Relaxed structures from a DFT study of the aqueous cleavage of the Si-N bond of Si(NH2)2(OH)-NHSiH3 (a cluster model of silicon nitride) by water (helped by H3PO4); 3 further explicit waters

They can include metastable forms and fragments. Learned potentials proposed many of the starting structures.

The reactants' complex (20 H, 3 N, 9 O, 1 P and 2 Si atoms, singlet), relaxed in B3LYP-D4 in a continuum of water:
35
pbc="F F F"
N 0.04 -0.313 1.151
Si -1.732 -0.175 0.724
N -1.854 1.475 0.242
O -2.011 -1.213 -0.476
N -2.677 -0.612 2.063
Si -3.333 0.338 3.365
O -0.538 -1.52 -2.619
O 1.961 2.743 -2.588
P 1.157 1.572 -1.841
O 1.514 1.523 -0.375
O -0.365 2.017 -1.985
O 1.425 0.333 -2.651
O 2.912 -1.615 -1.353
O 1.095 -2.775 0.307
O 3.734 0.257 0.544
H 0.415 -1.269 0.917
H 0.224 -0.149 2.148
H -1.475 2.166 0.895
H -2.793 1.783 -0.024
H -1.423 -1.301 -1.29
H -2.866 -1.616 2.132
H -4.817 0.357 3.335
H -2.908 -0.216 4.675
H -2.82 1.719 3.215
H -0.092 -2.379 -2.568
H 0.194 -0.849 -2.654
H 1.903 3.608 -2.148
H 0.632 0.37 0.613
H -0.932 1.821 -1.168
H 3.359 -1.054 -0.679
H 2.393 -0.958 -1.874
H 0.425 -3.227 -0.228
H 1.747 -2.411 -0.35
H 4.528 0.771 0.336
H 2.977 0.8 0.209

The products' complex (20 H, 3 N, 9 O, 1 P and 2 Si atoms, singlet), relaxed in B3LYP-D4 in a continuum of water:
35
pbc="F F F"
N 2.053 -1.282 -0.856
Si 0.908 -0.087 -1.664
N 1.087 -0.079 -3.334
O -0.515 -0.677 -1.172
N -2.564 0.987 -1.076
Si -2.735 1.935 -2.538
O 1.35 1.352 -1.073
O 1.04 1.569 1.523
P 1.167 0.352 2.407
O 2.045 -0.754 1.876
O 1.721 0.91 3.805
O -0.259 -0.218 2.803
O 1.289 -3.374 1.821
O -1.423 2.692 1.096
O -1.062 -2.07 1.165
H 3.017 -1.193 -1.202
H 1.78 -2.262 -1.002
H 0.669 -0.792 -3.926
H 1.63 -2.459 1.97
H -0.546 2.286 1.303
H -3.386 0.433 -0.824
H -3.791 2.978 -2.456
H -3.064 1.009 -3.648
H -1.431 2.59 -2.788
H 2.086 -1.122 0.185
H 1.278 1.483 -0.08
H -1.341 -0.051 -1.17
H -0.314 -2.692 1.328
H -1.885 2.727 1.946
H 1.266 -3.786 2.698
H -2.284 1.542 -0.251
H 1.861 0.224 4.48
H 1.839 0.422 -3.802
H -0.616 -0.929 2.166
H -0.868 -1.663 0.29

An intermediate (20 H, 3 N, 9 O, 1 P and 2 Si atoms, singlet), relaxed in B3LYP-D4 in a continuum of water:
35
pbc="F F F"
N 1.705 2.963 -0.178
Si 1.314 1.217 0.663
N 0.822 -0.557 1.412
O -0.207 1.346 -0.016
N 1.711 1.845 2.217
Si 1.728 1.185 3.821
O 2.504 0.521 -0.248
O -0.135 -1.949 -1.021
P 0.257 -1.239 -2.411
O -0.563 0.14 -2.402
O -0.262 -2.02 -3.583
O 1.736 -0.984 -2.319
O -2.979 -2.163 -3.467
O -2.787 -2.131 -0.771
O -2.286 -0.019 0.967
H 1.538 2.906 -1.188
H 2.682 3.251 -0.066
H 0.53 -1.158 0.624
H 1.605 -1.043 1.86
H -0.97 0.843 0.381
H -2.553 -0.723 0.332
H 0.379 0.729 4.249
H 2.633 0.01 3.929
H 2.198 2.252 4.734
H 0.036 -0.566 2.069
H -3.28 -3.006 -3.838
H -1.117 -2.085 -0.894
H -3.07 0.54 1.072
H 2.013 2.819 2.22
H 2.247 -0.071 -1.008
H 1.121 3.731 0.169
H -0.417 0.682 -1.581
H -2.994 -2.167 -1.744
H -3.147 -2.946 -0.388
H -1.994 -2.155 -3.598

An intermediate (20 H, 3 N, 9 O, 1 P and 2 Si atoms, singlet), relaxed in B3LYP-D4 in a continuum of water:
35
pbc="F F F"
N 0.002 1.528 1.42
Si 0.095 0.814 -0.415
N 0.092 -0.004 -2.197
O -0.568 2.174 -1.067
N 1.798 0.603 -0.259
Si 3.092 0.322 -1.381
O 2.054 -2.881 0.786
O -2.589 -1.234 1.771
P -1.291 -1.507 1.066
O -1.516 -2.787 0.133
O -0.061 -1.673 1.92
O -1.032 -0.348 0.007
O -2.513 3.471 0.332
O 0.607 -2.859 -1.504
O -2.93 1.432 2.128
H 0.477 2.43 1.524
H 0.425 0.887 2.1
H 0.641 0.474 -2.918
H 0.38 -0.996 -2.164
H -1.221 2.702 -0.542
H 2.824 -2.299 0.863
H 2.944 1.176 -2.588
H 4.36 0.653 -0.689
H 3.155 -1.084 -1.854
H -0.872 -0.003 -2.543
H 1.278 -2.903 -0.774
H 2.168 0.787 0.674
H -2.872 0.445 2.025
H -0.771 -2.914 -0.522
H -2.795 2.762 0.957
H -0.973 1.657 1.732
H 0.775 -3.628 -2.069
H 1.315 -2.404 1.254
H -3.203 1.59 3.044
H -3.274 3.616 -0.251

An intermediate (20 H, 3 N, 9 O, 1 P and 2 Si atoms, singlet), relaxed in B3LYP-D4 in a continuum of water:
35
pbc="F F F"
N -0.869 2.105 -1.331
Si 0.37 1.502 -0.253
N 1.644 2.85 -0.978
O 1.429 0.368 -0.873
N 0.598 2.119 1.348
Si -0.128 1.544 2.807
O -1.706 0.069 -3.084
O -2.465 -1.096 -0.904
P -1.237 -1.168 0.073
O -1.885 -1.802 1.344
O -0.093 -1.973 -0.493
O -0.785 0.266 0.42
O 0.213 -1.928 -3.25
O -0.258 -2.741 3.093
O 1.674 -3.125 1.232
H -0.738 3.014 -1.771
H -1.817 2.062 -0.957
H 1.372 3.821 -0.791
H 1.744 2.762 -1.995
H 1.132 -0.557 -0.776
H -2.243 -0.653 -1.803
H -1.611 1.621 2.818
H 0.371 2.429 3.895
H 0.255 0.154 3.159
H 2.584 2.726 -0.589
H 1.126 -1.654 -3.425
H 1.208 2.924 1.473
H 1.079 -2.754 0.534
H 0.031 -2.028 3.684
H -0.957 -0.54 -3.291
H 0.528 -2.937 2.517
H 1.81 -4.053 0.986
H -1.298 0.844 -2.608
H -1.239 -2.153 2.061
H 0.16 -2.02 -2.271

An intermediate (20 H, 3 N, 9 O, 1 P and 2 Si atoms, singlet), relaxed in B3LYP-D4 in a continuum of water:
35
pbc="F F F"
N 1.41 0.712 0.932
Si -0.497 0.991 0.657
N -2.352 1.204 0.06
O -0.304 2.7 0.784
N -0.938 0.833 2.366
Si -1.412 -0.565 3.224
O 2.4 1.351 -1.973
O 1.437 -1.962 -0.019
P -0.069 -2.063 -0.127
O -0.591 -3.218 0.878
O -0.628 -2.448 -1.47
O -0.733 -0.759 0.423
O -1.394 -0.358 -2.881
O 2.976 -1.271 -2.09
O -0.081 1.144 -1.204
H 2.009 1.35 0.4
H 1.621 0.861 1.921
H -2.868 0.321 0.103
H -2.459 1.566 -0.892
H -0.117 3.146 -0.052
H 2.485 1.749 -2.853
H -0.367 -1.631 3.272
H -2.642 -1.224 2.703
H -1.686 -0.171 4.634
H -2.83 1.861 0.68
H -0.983 -0.388 -3.758
H -0.949 1.703 2.895
H -0.573 0.581 -1.885
H 2.415 -1.577 -1.324
H 2.693 0.404 -2.075
H 1.691 -0.254 0.688
H 0.874 1.242 -1.52
H 3.884 -1.515 -1.857
H -0.282 -3.096 1.792
H -1.14 -1.217 -2.434

An intermediate (20 H, 3 N, 9 O, 1 P and 2 Si atoms, singlet), relaxed in B3LYP-D4 in a continuum of water:
35
pbc="F F F"
N 1.528 0.704 0.986
Si -0.09 0.546 -0.144
N 1.141 0.878 -1.646
O -0.289 2.285 -0.118
N -1.113 0.208 1.362
Si -2.858 0.242 1.298
O -1.414 0.257 -1.245
O -0.393 -2.243 1.737
P 0.343 -2.525 0.376
O -0.559 -3.497 -0.483
O 1.681 -3.157 0.576
O 0.382 -1.176 -0.371
O 3.591 -1.223 0.071
O 1.854 3.867 -0.574
O -2.355 -2.165 -1.806
H 2.322 0.136 0.64
H 1.85 1.672 1.06
H 1.802 0.108 -1.781
H 1.688 1.741 -1.553
H -0.904 2.614 0.551
H -2.048 -1.23 -1.625
H -3.387 -0.98 0.65
H -3.418 1.432 0.605
H -3.349 0.273 2.702
H 0.611 0.961 -2.518
H 4.339 -1.334 0.675
H -0.758 -1.24 1.712
H -3.229 -2.226 -1.393
H -0.783 0.708 2.192
H -1.851 1.063 -1.552
H 1.367 0.384 1.945
H -1.311 -3.023 -0.98
H 1.01 3.383 -0.384
H 1.619 4.531 -1.239
H 2.984 -1.975 0.273

An intermediate (20 H, 3 N, 9 O, 1 P and 2 Si atoms, singlet), relaxed in B3LYP-D4 in a continuum of water:
35
pbc="F F F"
N -0.257 -2.45 -0.363
Si 0.416 -0.792 -1.113
N -1.322 -0.189 -1.231
O 1.052 -1.55 -2.431
N 1.032 0.873 -1.876
Si 2.772 1.285 -1.57
O -2.408 -1.852 1.385
O 0.471 1.762 1.929
P -1.126 1.491 2.158
O -1.764 1.531 0.755
O -1.58 2.607 3.064
O -1.251 0.088 2.772
O 1.2 -0.398 0.271
O 0.792 -1.586 2.568
O -0.45 3.12 -0.953
H -0.705 -3.053 -1.064
H -0.98 -2.301 0.38
H -1.527 0.472 -0.395
H -1.511 0.362 -2.077
H 1.013 -2.514 -2.508
H 0.867 0.846 -2.89
H 2.84 1.989 -0.278
H 3.187 2.175 -2.676
H 3.563 0.042 -1.58
H 0.854 1.115 1.299
H -2.639 -2.538 2.028
H 0.467 1.693 -1.54
H -1.005 2.624 -0.289
H 0.04 -0.947 2.747
H -1.075 3.443 -1.619
H 0.491 -3.013 0.058
H 1.484 -1.36 3.208
H -2.029 -1.101 1.928
H -2.04 -0.921 -1.202
H 1.127 -0.953 1.106

An intermediate (20 H, 3 N, 9 O, 1 P and 2 Si atoms, singlet), relaxed in B3LYP-D4 in a continuum of water:
35
pbc="F F F"
N -0.29 -2.469 -0.362
Si 0.362 -0.788 -1.127
N -1.28 -0.219 -1.272
O 1.169 -1.577 -2.35
N 1.04 0.882 -1.896
Si 2.762 1.303 -1.554
O -2.465 -1.939 1.451
O 0.46 1.723 1.767
P -1.078 1.47 2.157
O -1.862 1.539 0.754
O -1.529 2.621 2.989
O -1.219 0.074 2.727
O 1.193 -0.406 0.263
O 0.814 -1.688 2.568
O -0.474 3.229 -1.066
H -0.72 -3.071 -1.072
H -1.022 -2.323 0.365
H -1.655 0.805 0.086
H -1.484 0.46 -2.005
H 1.163 -2.544 -2.375
H 0.898 0.833 -2.913
H 2.804 2.002 -0.258
H 3.202 2.208 -2.64
H 3.577 0.074 -1.555
H 0.828 1.004 1.19
H -2.613 -2.622 2.122
H 0.457 1.692 -1.592
H -1.065 2.801 -0.413
H 0.083 -1.038 2.743
H -1.064 3.547 -1.766
H 0.453 -3.027 0.072
H 1.507 -1.475 3.211
H -2.067 -1.176 1.945
H -2.032 -0.907 -1.256
H 1.149 -0.998 1.062
